Relaxed structures from a DFT study of Al at the Σ3 (112)[1-10] symmetric tilt grain boundary in fcc Cu

They can include metastable forms and reference structures, such as a clean host or a free molecule. Learned potentials proposed many of the starting structures, and made any amorphous part.

A periodic cell (AlCu231), relaxed in r2SCAN with the first 20 atoms held:
232
Lattice="5.0567 6.1932 0 -5.0567 6.1932 0 0 0 42.5377" pbc="T T T"
Cu 0 0.061 0.922
Cu -1.264 4.151 0.874
Cu 1.264 4.15 0.874
Cu -2.528 6.254 0.922
Cu 0 6.254 0.922
Cu 2.528 6.254 0.922
Cu -1.264 10.344 0.874
Cu 1.264 10.344 0.874
Cu -2.529 3.63 40.982
Cu 0 3.63 40.982
Cu 2.529 3.63 40.982
Cu 0 9.823 40.982
Cu -3.793 5.758 41.424
Cu -1.264 5.758 41.424
Cu 1.264 5.758 41.424
Cu 3.793 5.758 41.424
Cu -1.264 1.926 42.401
Cu 1.264 1.926 42.401
Cu -1.264 8.119 42.401
Cu 1.264 8.119 42.401
Cu 0.001 2.33 2.025
Cu -2.528 8.524 2.025
Cu 0.001 8.524 2.025
Cu 2.529 8.524 2.024
Cu -3.792 6.583 2.959
Cu -1.264 6.583 2.959
Cu 1.265 6.584 2.959
Cu 3.793 6.583 2.959
Cu -2.527 4.498 3.236
Cu 0.002 4.498 3.236
Cu 2.529 4.498 3.236
Cu 0.001 10.691 3.236
Cu -1.263 2.539 4.21
Cu 1.265 2.539 4.21
Cu -1.264 8.732 4.21
Cu 1.265 8.732 4.21
Cu 0 0.491 5.032
Cu -2.528 6.684 5.032
Cu 0 6.684 5.032
Cu 2.528 6.684 5.032
Cu -1.265 4.62 5.555
Cu 1.263 4.62 5.555
Cu -1.265 10.813 5.555
Cu 1.263 10.813 5.555
Cu -0.002 2.587 6.397
Cu -2.53 8.78 6.397
Cu -0.001 8.78 6.397
Cu 2.527 8.78 6.398
Cu -3.795 6.711 7.159
Cu -1.267 6.71 7.159
Cu 1.261 6.711 7.159
Cu 3.79 6.71 7.159
Cu -2.533 4.651 7.802
Cu -0.005 4.651 7.801
Cu 2.524 4.651 7.802
Cu -0.005 10.843 7.802
Cu -1.269 2.598 8.584
Cu 1.26 2.598 8.584
Cu -1.269 8.791 8.584
Cu 1.259 8.791 8.584
Cu -0.007 0.531 9.322
Cu -2.534 6.725 9.322
Cu -0.006 6.724 9.322
Cu 2.522 6.724 9.322
Cu -3.8 4.665 10.013
Cu -1.272 4.664 10.013
Cu 1.257 4.664 10.014
Cu 3.785 4.665 10.013
Cu -0.008 2.605 10.772
Cu -2.536 8.799 10.773
Cu -0.008 8.799 10.772
Cu 2.52 8.799 10.772
Cu -3.802 6.737 11.501
Cu -1.273 6.737 11.501
Cu 1.255 6.736 11.502
Cu 3.783 6.737 11.502
Cu -2.539 4.674 12.208
Cu -0.01 4.674 12.208
Cu 2.518 4.674 12.21
Cu -0.01 10.867 12.209
Cu -1.275 2.614 12.966
Cu 1.254 2.614 12.967
Cu -1.274 8.807 12.968
Cu 1.254 8.807 12.966
Cu -0.012 0.552 13.685
Cu -2.54 6.747 13.683
Cu -0.011 6.746 13.685
Cu 2.517 6.746 13.686
Cu -3.804 4.683 14.394
Cu -1.278 4.683 14.394
Cu 1.251 4.683 14.396
Cu 3.78 4.683 14.397
Cu -0.015 2.623 15.168
Cu -2.541 8.815 15.172
Cu -0.01 8.816 15.169
Cu 2.515 8.815 15.17
Cu -3.806 6.76 15.864
Cu -1.279 6.76 15.864
Cu 1.25 6.759 15.867
Cu 3.779 6.76 15.866
Cu -2.544 4.69 16.569
Cu -0.019 4.691 16.571
Cu 2.513 4.694 16.572
Cu -0.012 10.884 16.571
Cu -1.284 2.629 17.394
Cu 1.242 2.632 17.39
Cu -1.276 8.826 17.39
Cu 1.251 8.823 17.394
Cu -0.02 0.578 18.032
Cu -2.546 6.765 18.032
Cu -0.014 6.772 18.032
Cu 2.511 6.775 18.037
Cu -3.807 4.683 18.737
Cu -1.284 4.683 18.736
Cu 1.241 4.697 18.738
Cu 3.781 4.697 18.739
Cu -0.028 2.666 19.713
Al -2.546 8.847 19.729
Cu -0.007 8.859 19.713
Cu 2.511 8.856 19.708
Cu -3.825 6.708 20.163
Cu -1.27 6.708 20.163
Cu 1.25 6.727 20.165
Cu 3.771 6.727 20.165
Cu -1.289 4.369 21.137
Cu 1.236 4.378 21.14
Cu -1.275 10.572 21.139
Cu 1.248 10.563 21.137
Cu -1.285 2.142 22.135
Cu 1.241 2.14 22.139
Cu -1.279 8.335 22.137
Cu 1.248 8.335 22.134
Cu -0.022 0.039 22.216
Cu -2.548 6.229 22.21
Cu -0.017 6.232 22.216
Cu 2.509 6.232 22.215
Cu -2.549 3.956 23.302
Cu -0.023 3.957 23.303
Cu 2.508 3.956 23.303
Cu -0.017 10.15 23.303
Cu -3.812 5.893 24.246
Cu -1.285 5.892 24.246
Cu 1.244 5.889 24.248
Cu 3.772 5.89 24.249
Cu -0.021 1.786 24.504
Cu -2.549 7.979 24.505
Cu -0.021 7.978 24.503
Cu 2.507 7.978 24.501
Cu -1.285 3.74 25.489
Cu 1.243 3.739 25.489
Cu -1.284 9.932 25.489
Cu 1.244 9.933 25.488
Cu -2.548 5.787 26.316
Cu -0.02 5.786 26.316
Cu 2.509 5.785 26.316
Cu -0.019 11.979 26.317
Cu -1.284 1.659 26.829
Cu 1.245 1.659 26.831
Cu -1.283 7.852 26.831
Cu 1.246 7.852 26.829
Cu -2.548 3.691 27.676
Cu -0.019 3.692 27.677
Cu 2.509 3.691 27.677
Cu -0.019 9.885 27.677
Cu -3.81 5.764 28.44
Cu -1.282 5.764 28.44
Cu 1.247 5.764 28.44
Cu 3.775 5.764 28.44
Cu -0.016 1.632 29.08
Cu -2.544 7.825 29.082
Cu -0.015 7.826 29.08
Cu 2.513 7.825 29.08
Cu -1.28 3.686 29.863
Cu 1.248 3.686 29.863
Cu -1.28 9.88 29.863
Cu 1.248 9.88 29.863
Cu -2.543 5.754 30.603
Cu -0.014 5.755 30.602
Cu 2.514 5.754 30.602
Cu -0.014 11.948 30.602
Cu -1.277 1.623 31.293
Cu 1.251 1.623 31.293
Cu -1.277 7.816 31.293
Cu 1.252 7.816 31.293
Cu -2.541 3.683 32.052
Cu -0.013 3.683 32.051
Cu 2.516 3.683 32.051
Cu -0.013 9.876 32.051
Cu -3.804 5.747 32.781
Cu -1.275 5.747 32.781
Cu 1.253 5.747 32.781
Cu 3.781 5.747 32.781
Cu -0.01 1.617 33.489
Cu -2.538 7.811 33.489
Cu -0.01 7.811 33.489
Cu 2.518 7.811 33.489
Cu -1.273 3.679 34.245
Cu 1.254 3.679 34.245
Cu -1.273 9.872 34.245
Cu 1.255 9.872 34.246
Cu -2.537 5.741 34.964
Cu -0.008 5.742 34.964
Cu 2.52 5.741 34.964
Cu -0.008 11.934 34.964
Cu -1.271 1.614 35.675
Cu 1.257 1.614 35.675
Cu -1.271 7.807 35.675
Cu 1.257 7.807 35.675
Cu -2.534 3.675 36.451
Cu -0.006 3.675 36.451
Cu 2.523 3.675 36.451
Cu -0.006 9.869 36.451
Cu -3.798 5.733 37.143
Cu -1.269 5.733 37.142
Cu 1.26 5.733 37.142
Cu 3.788 5.733 37.142
Cu -0.003 1.611 37.851
Cu -2.532 7.803 37.85
Cu -0.003 7.804 37.85
Cu 2.525 7.804 37.85
Cu -1.266 3.67 38.678
Cu 1.262 3.67 38.678
Cu -1.267 9.863 38.678
Cu 1.262 9.863 38.678
Cu -2.53 5.721 39.305
Cu -0.001 5.722 39.305
Cu 2.527 5.722 39.305
Cu -0.002 11.915 39.306
Cu -1.265 1.607 40.012
Cu 1.264 1.607 40.012
Cu -1.264 7.8 40.011
Cu 1.264 7.8 40.012

A periodic cell (AlCu231), relaxed in r2SCAN with the first 20 atoms held:
232
Lattice="5.0567 6.1932 0 -5.0567 6.1932 0 0 0 42.5377" pbc="T T T"
Cu 0 0.061 0.922
Cu -1.264 4.151 0.874
Cu 1.264 4.15 0.874
Cu -2.528 6.254 0.922
Cu 0 6.254 0.922
Cu 2.528 6.254 0.922
Cu -1.264 10.344 0.874
Cu 1.264 10.344 0.874
Cu -2.529 3.63 40.982
Cu 0 3.63 40.982
Cu 2.529 3.63 40.982
Cu 0 9.823 40.982
Cu -3.793 5.758 41.424
Cu -1.264 5.758 41.424
Cu 1.264 5.758 41.424
Cu 3.793 5.758 41.424
Cu -1.264 1.926 42.401
Cu 1.264 1.926 42.401
Cu -1.264 8.119 42.401
Cu 1.264 8.119 42.401
Cu 0.001 2.329 2.025
Cu -2.527 8.522 2.024
Cu 0.002 8.522 2.025
Cu 2.53 8.522 2.024
Cu -3.791 6.58 2.958
Cu -1.262 6.58 2.958
Cu 1.266 6.58 2.958
Cu 3.794 6.58 2.958
Cu -2.525 4.495 3.237
Cu 0.003 4.495 3.237
Cu 2.532 4.495 3.237
Cu 0.003 10.688 3.238
Cu -1.261 2.534 4.21
Cu 1.267 2.534 4.21
Cu -1.261 8.727 4.21
Cu 1.267 8.727 4.21
Cu 0.002 0.484 5.031
Cu -2.526 6.677 5.031
Cu 0.002 6.677 5.031
Cu 2.53 6.677 5.031
Cu -1.263 4.613 5.556
Cu 1.265 4.613 5.556
Cu -1.263 10.806 5.557
Cu 1.265 10.806 5.556
Cu 0.001 2.578 6.397
Cu -2.527 8.771 6.397
Cu 0.001 8.771 6.397
Cu 2.53 8.771 6.397
Cu -3.793 6.701 7.158
Cu -1.264 6.701 7.159
Cu 1.264 6.701 7.158
Cu 3.792 6.701 7.158
Cu -2.53 4.64 7.802
Cu -0.002 4.64 7.802
Cu 2.527 4.64 7.802
Cu -0.002 10.834 7.802
Cu -1.266 2.587 8.584
Cu 1.262 2.587 8.583
Cu -1.266 8.78 8.583
Cu 1.262 8.78 8.583
Cu -0.003 0.52 9.321
Cu -2.531 6.713 9.322
Cu -0.003 6.713 9.322
Cu 2.526 6.713 9.321
Cu -3.797 4.652 10.013
Cu -1.268 4.652 10.013
Cu 1.26 4.652 10.013
Cu 3.788 4.652 10.013
Cu -0.004 2.593 10.771
Cu -2.532 8.786 10.771
Cu -0.004 8.786 10.771
Cu 2.524 8.786 10.771
Cu -3.798 6.723 11.5
Cu -1.269 6.723 11.5
Cu 1.26 6.723 11.5
Cu 3.788 6.723 11.5
Cu -2.535 4.66 12.207
Cu -0.006 4.66 12.207
Cu 2.522 4.66 12.208
Cu -0.006 10.853 12.208
Cu -1.271 2.599 12.965
Cu 1.258 2.599 12.966
Cu -1.271 8.792 12.966
Cu 1.257 8.792 12.966
Cu -0.008 0.537 13.683
Cu -2.536 6.73 13.682
Cu -0.007 6.73 13.682
Cu 2.521 6.73 13.683
Cu -3.801 4.665 14.393
Cu -1.272 4.665 14.393
Cu 1.255 4.665 14.393
Cu 3.784 4.665 14.394
Cu -0.009 2.604 15.169
Cu -2.537 8.797 15.171
Cu -0.009 8.797 15.171
Cu 2.52 8.797 15.169
Cu -3.803 6.74 15.862
Cu -1.274 6.74 15.861
Cu 1.255 6.74 15.862
Cu 3.783 6.74 15.864
Cu -2.539 4.67 16.569
Cu -0.011 4.67 16.569
Cu 2.516 4.671 16.569
Cu -0.009 10.864 16.569
Cu -1.276 2.61 17.392
Cu 1.252 2.612 17.395
Cu -1.276 8.804 17.395
Cu 1.253 8.805 17.395
Cu -0.012 0.562 18.028
Cu -2.541 6.751 18.026
Cu -0.012 6.751 18.026
Cu 2.515 6.755 18.028
Cu -3.804 4.674 18.734
Cu -1.276 4.667 18.731
Cu 1.251 4.675 18.734
Cu 3.78 4.681 18.726
Cu -0.013 2.649 19.694
Cu -2.542 8.841 19.69
Cu -0.013 8.842 19.69
Cu 2.516 8.842 19.694
Cu -1.278 6.694 20.144
Cu -3.811 6.712 20.152
Cu 1.254 6.713 20.152
Cu 3.778 6.723 20.151
Cu -1.278 4.335 21.127
Cu 1.249 4.34 21.125
Cu 1.252 10.534 21.126
Cu -1.277 10.556 21.112
Cu -1.276 2.12 22.145
Al -1.276 8.314 22.123
Cu 1.235 2.118 22.154
Cu -2.551 6.198 22.192
Cu -0.006 6.198 22.192
Cu 2.519 6.207 22.193
Cu 5.039 6.207 22.193
Cu 1.27 8.311 22.153
Cu -2.537 3.949 23.304
Cu -0.017 3.95 23.304
Cu 2.511 3.951 23.299
Cu -0.008 10.144 23.299
Cu -3.81 5.898 24.235
Cu -1.277 5.899 24.234
Cu 1.256 5.898 24.235
Cu 3.78 5.9 24.234
Cu -0.014 1.793 24.531
Cu -2.546 7.984 24.534
Cu -0.005 7.985 24.535
Cu 2.521 7.987 24.531
Cu -1.276 3.763 25.497
Cu 1.251 3.763 25.495
Cu -1.276 9.957 25.495
Cu 1.255 9.956 25.495
Cu -2.539 5.82 26.309
Cu -0.011 5.819 26.309
Cu 2.518 5.817 26.31
Cu -0.011 12.011 26.31
Cu -1.273 1.687 26.846
Cu 1.254 1.688 26.848
Cu -1.273 7.881 26.845
Cu 1.257 7.881 26.848
Cu -2.537 3.725 27.681
Cu -0.009 3.724 27.681
Cu 2.519 3.723 27.681
Cu -0.009 9.917 27.681
Cu -3.8 5.793 28.439
Cu -1.272 5.794 28.44
Cu 1.256 5.793 28.439
Cu 3.785 5.792 28.439
Cu -0.007 1.66 29.088
Cu -2.535 7.854 29.088
Cu -0.006 7.854 29.088
Cu 2.523 7.854 29.088
Cu -1.271 3.713 29.867
Cu 1.257 3.713 29.868
Cu -1.271 9.906 29.867
Cu 1.258 9.907 29.867
Cu -2.534 5.779 30.604
Cu -0.006 5.779 30.604
Cu 2.523 5.779 30.603
Cu -0.006 11.973 30.603
Cu -1.269 1.646 31.299
Cu 1.259 1.646 31.298
Cu -1.269 7.84 31.299
Cu 1.26 7.839 31.298
Cu -2.533 3.705 32.055
Cu -0.005 3.705 32.055
Cu 2.524 3.705 32.054
Cu -0.005 9.898 32.054
Cu -3.797 5.767 32.783
Cu -1.268 5.767 32.783
Cu 1.26 5.767 32.783
Cu 3.789 5.767 32.783
Cu -0.003 1.636 33.492
Cu -2.532 7.83 33.492
Cu -0.003 7.83 33.492
Cu 2.525 7.829 33.492
Cu -1.267 3.696 34.248
Cu 1.262 3.696 34.248
Cu -1.267 9.889 34.248
Cu 1.261 9.889 34.248
Cu -2.53 5.757 34.965
Cu -0.002 5.757 34.965
Cu 2.526 5.757 34.965
Cu -0.002 11.95 34.965
Cu -1.266 1.627 35.677
Cu 1.263 1.627 35.677
Cu -1.266 7.821 35.677
Cu 1.263 7.821 35.677
Cu -2.53 3.687 36.453
Cu -0.001 3.687 36.453
Cu 2.527 3.687 36.453
Cu -0.001 9.88 36.453
Cu -3.793 5.743 37.143
Cu -1.265 5.743 37.143
Cu 1.264 5.743 37.143
Cu 3.792 5.743 37.143
Cu 0 1.619 37.851
Cu -2.528 7.812 37.851
Cu 0 7.812 37.851
Cu 2.528 7.812 37.851
Cu -1.264 3.676 38.679
Cu 1.264 3.676 38.679
Cu -1.264 9.869 38.679
Cu 1.264 9.869 38.679
Cu -2.528 5.727 39.306
Cu 0.001 5.727 39.305
Cu 2.529 5.727 39.305
Cu 0.001 11.92 39.305
Cu -1.262 1.61 40.012
Cu 1.266 1.61 40.012
Cu -1.262 7.803 40.012
Cu 1.266 7.803 40.012

A periodic cell (AlCu231), relaxed in r2SCAN with the first 20 atoms held:
232
Lattice="5.0567 6.1932 0 -5.0567 6.1932 0 0 0 42.5377" pbc="T T T"
Cu 0 0.061 0.922
Cu -1.264 4.151 0.874
Cu 1.264 4.15 0.874
Cu -2.528 6.254 0.922
Cu 0 6.254 0.922
Cu 2.528 6.254 0.922
Cu -1.264 10.344 0.874
Cu 1.264 10.344 0.874
Cu -2.529 3.63 40.982
Cu 0 3.63 40.982
Cu 2.529 3.63 40.982
Cu 0 9.823 40.982
Cu -3.793 5.758 41.424
Cu -1.264 5.758 41.424
Cu 1.264 5.758 41.424
Cu 3.793 5.758 41.424
Cu -1.264 1.926 42.401
Cu 1.264 1.926 42.401
Cu -1.264 8.119 42.401
Cu 1.264 8.119 42.401
Cu 0.002 2.329 2.025
Cu -2.527 8.522 2.025
Cu 0.002 8.522 2.025
Cu 2.53 8.522 2.025
Cu -3.791 6.579 2.958
Cu -1.262 6.579 2.958
Cu 1.266 6.579 2.958
Cu 3.794 6.579 2.958
Cu -2.525 4.494 3.238
Cu 0.003 4.494 3.239
Cu 2.532 4.494 3.239
Cu 0.003 10.687 3.239
Cu -1.262 2.532 4.211
Cu 1.267 2.532 4.211
Cu -1.262 8.725 4.211
Cu 1.267 8.725 4.211
Cu 0.002 0.482 5.031
Cu -2.527 6.675 5.031
Cu 0.002 6.675 5.031
Cu 2.53 6.675 5.031
Cu -1.263 4.611 5.557
Cu 1.265 4.611 5.558
Cu -1.263 10.804 5.558
Cu 1.265 10.804 5.558
Cu 0.001 2.576 6.398
Cu -2.528 8.769 6.398
Cu 0.001 8.769 6.398
Cu 2.529 8.769 6.398
Cu -3.793 6.699 7.159
Cu -1.265 6.699 7.159
Cu 1.264 6.699 7.159
Cu 3.792 6.699 7.159
Cu -2.531 4.638 7.803
Cu -0.002 4.638 7.803
Cu 2.526 4.638 7.803
Cu -0.002 10.831 7.803
Cu -1.266 2.584 8.584
Cu 1.262 2.585 8.584
Cu -1.266 8.778 8.584
Cu 1.262 8.778 8.585
Cu -0.003 0.518 9.322
Cu -2.532 6.711 9.322
Cu -0.003 6.711 9.322
Cu 2.525 6.711 9.322
Cu -3.797 4.65 10.014
Cu -1.269 4.65 10.014
Cu 1.26 4.65 10.014
Cu 3.788 4.65 10.015
Cu -0.005 2.591 10.772
Cu -2.533 8.784 10.772
Cu -0.004 8.784 10.772
Cu 2.524 8.784 10.773
Cu -3.798 6.721 11.501
Cu -1.27 6.721 11.501
Cu 1.259 6.722 11.502
Cu 3.787 6.721 11.501
Cu -2.535 4.658 12.209
Cu -0.007 4.658 12.209
Cu 2.522 4.658 12.209
Cu -0.006 10.852 12.209
Cu -1.271 2.598 12.967
Cu 1.257 2.598 12.967
Cu -1.271 8.791 12.966
Cu 1.257 8.791 12.967
Cu -0.008 0.536 13.684
Cu -2.536 6.73 13.684
Cu -0.008 6.729 13.684
Cu 2.521 6.729 13.685
Cu -3.801 4.665 14.395
Cu -1.273 4.665 14.395
Cu 1.255 4.665 14.394
Cu 3.784 4.665 14.394
Cu -0.009 2.604 15.173
Cu -2.538 8.798 15.172
Cu -0.009 8.797 15.173
Cu 2.519 8.797 15.172
Cu -3.803 6.741 15.863
Cu -1.275 6.741 15.863
Cu 1.254 6.741 15.864
Cu 3.783 6.741 15.864
Cu -2.539 4.671 16.571
Cu -0.012 4.671 16.569
Cu 2.518 4.671 16.568
Cu -0.01 10.864 16.569
Cu -1.276 2.613 17.399
Cu 1.253 2.613 17.399
Cu -1.276 8.806 17.399
Cu 1.252 8.806 17.399
Cu -0.011 0.563 18.027
Cu -2.541 6.755 18.027
Cu -0.014 6.756 18.027
Cu 2.516 6.757 18.027
Cu -3.805 4.677 18.732
Cu -1.276 4.677 18.733
Cu 1.252 4.68 18.726
Cu 3.78 4.68 18.727
Cu -0.013 2.658 19.701
Cu -2.542 8.85 19.702
Cu -0.014 8.851 19.701
Cu 2.515 8.853 19.703
Cu -3.805 6.713 20.148
Cu -1.279 6.713 20.148
Cu 1.249 6.723 20.147
Cu 3.78 6.722 20.146
Cu -1.28 4.367 21.127
Cu 1.248 4.375 21.113
Cu -1.277 10.568 21.113
Cu 1.251 10.559 21.127
Cu -1.281 2.135 22.108
Cu 1.244 2.142 22.085
Cu -1.271 8.334 22.086
Cu 1.253 8.328 22.108
Cu -0.018 0.031 22.198
Cu -2.544 6.226 22.206
Cu -0.012 6.224 22.199
Cu 2.513 6.23 22.194
Cu -2.543 3.936 23.289
Cu -0.013 3.939 23.282
Cu 2.515 3.955 23.267
Cu -0.015 10.132 23.282
Cu -3.818 5.859 24.239
Cu -1.267 5.859 24.239
Cu 1.255 5.875 24.233
Cu 3.774 5.876 24.233
Cu -0.025 1.771 24.494
Al -2.54 7.963 24.464
Cu 0.001 7.964 24.494
Cu 2.516 7.966 24.492
Cu -1.28 3.726 25.486
Cu 1.247 3.735 25.481
Cu -1.273 9.929 25.48
Cu 1.253 9.919 25.486
Cu -2.541 5.78 26.311
Cu -0.007 5.782 26.313
Cu 2.516 5.786 26.308
Cu -0.018 11.976 26.313
Cu -1.278 1.657 26.834
Cu 1.247 1.658 26.836
Cu -1.268 7.851 26.836
Cu 1.258 7.851 26.834
Cu -2.539 3.694 27.678
Cu -0.013 3.693 27.676
Cu 2.518 3.696 27.675
Cu -0.008 9.887 27.676
Cu -3.802 5.768 28.437
Cu -1.274 5.767 28.437
Cu 1.255 5.766 28.437
Cu 3.783 5.766 28.437
Cu -0.009 1.635 29.083
Cu -2.536 7.827 29.079
Cu -0.006 7.827 29.083
Cu 2.521 7.827 29.081
Cu -1.272 3.689 29.864
Cu 1.256 3.688 29.862
Cu -1.272 9.881 29.862
Cu 1.257 9.883 29.864
Cu -2.535 5.756 30.602
Cu -0.007 5.755 30.6
Cu 2.521 5.756 30.6
Cu -0.007 11.949 30.6
Cu -1.271 1.624 31.294
Cu 1.258 1.624 31.293
Cu -1.27 7.818 31.293
Cu 1.259 7.818 31.294
Cu 2.523 3.684 32.05
Cu -2.534 3.684 32.052
Cu -0.006 3.684 32.051
Cu -0.006 9.878 32.051
Cu -3.798 5.748 32.78
Cu -1.269 5.748 32.78
Cu 1.259 5.748 32.78
Cu 3.787 5.748 32.78
Cu -0.004 1.619 33.489
Cu -2.532 7.812 33.488
Cu -0.004 7.812 33.489
Cu 2.524 7.812 33.49
Cu -1.268 3.68 34.246
Cu 1.261 3.68 34.245
Cu -1.268 9.873 34.245
Cu 1.26 9.873 34.246
Cu -2.531 5.742 34.962
Cu -0.003 5.742 34.963
Cu 2.525 5.742 34.963
Cu -0.003 11.936 34.963
Cu -1.266 1.615 35.675
Cu 1.262 1.615 35.675
Cu -1.266 7.808 35.675
Cu 1.262 7.808 35.675
Cu -2.53 3.676 36.451
Cu -0.002 3.676 36.451
Cu 2.527 3.676 36.451
Cu -0.002 9.869 36.451
Cu -3.794 5.734 37.142
Cu -1.265 5.734 37.142
Cu 1.263 5.734 37.142
Cu 3.791 5.734 37.142
Cu 0 1.611 37.851
Cu -2.529 7.805 37.85
Cu 0 7.804 37.851
Cu 2.528 7.804 37.85
Cu -1.264 3.67 38.678
Cu 1.264 3.67 38.678
Cu -1.264 9.863 38.678
Cu 1.264 9.863 38.678
Cu -2.528 5.722 39.305
Cu 0 5.722 39.305
Cu 2.529 5.722 39.305
Cu 0 11.915 39.305
Cu -1.263 1.607 40.012
Cu 1.266 1.607 40.012
Cu -1.262 7.801 40.012
Cu 1.266 7.801 40.012
